Relaxed point defects in YScMg14 (P4/mmm)

Each is one defect in a periodic cell, named by the atoms that it adds and removes. Nearby atoms may have rearranged, and its site needn't be the most stable one. Unless it was free, the lattice is the bulk crystal's, which may come from another functional.

One interstitial H atom (HMg28Sc2Y2), relaxed in r2SCAN with the lattice free:
33
Lattice="-6.7557 -7.2995 -0.0733 -6.7557 7.2995 0.0733 6.7557 -0.0817 -7.574" pbc="T T T"
Mg 0.018 -3.659 -7.374
Sc -3.359 -3.588 -7.433
Mg 0.021 3.64 -7.301
Sc -3.359 3.717 -7.316
Mg -1.767 -5.769 -5.782
Mg -4.951 1.518 -5.708
Mg -1.766 1.518 -5.708
Mg 1.806 1.531 -5.708
H -3.359 4.693 -5.639
Mg -4.954 -1.699 -5.459
Mg -1.763 -1.699 -5.459
Mg 1.719 -1.673 -5.455
Mg -1.681 5.627 -5.382
Mg 0.012 -3.865 -4.147
Mg 0.027 3.435 -4.074
Mg -3.359 -3.856 -4.025
Mg -3.359 3.439 -3.953
Mg -6.717 0.096 -3.572
Mg 0 0.096 -3.572
Mg -10.114 0.086 -3.389
Mg -3.359 0.092 -3.385
Mg -8.393 -2.106 -2.119
Mg -5.072 -2.121 -2.088
Mg -1.645 -2.121 -2.088
Mg -5.079 5.194 -2.046
Mg -5.069 -5.245 -1.854
Mg -8.404 2.054 -1.781
Mg -5.072 2.072 -1.779
Mg -1.645 2.072 -1.779
Mg -10.114 -0.167 -0.19
Mg -3.359 -0.105 -0.204
Y -6.737 -0.145 -0.129
Y -6.736 7.155 -0.056
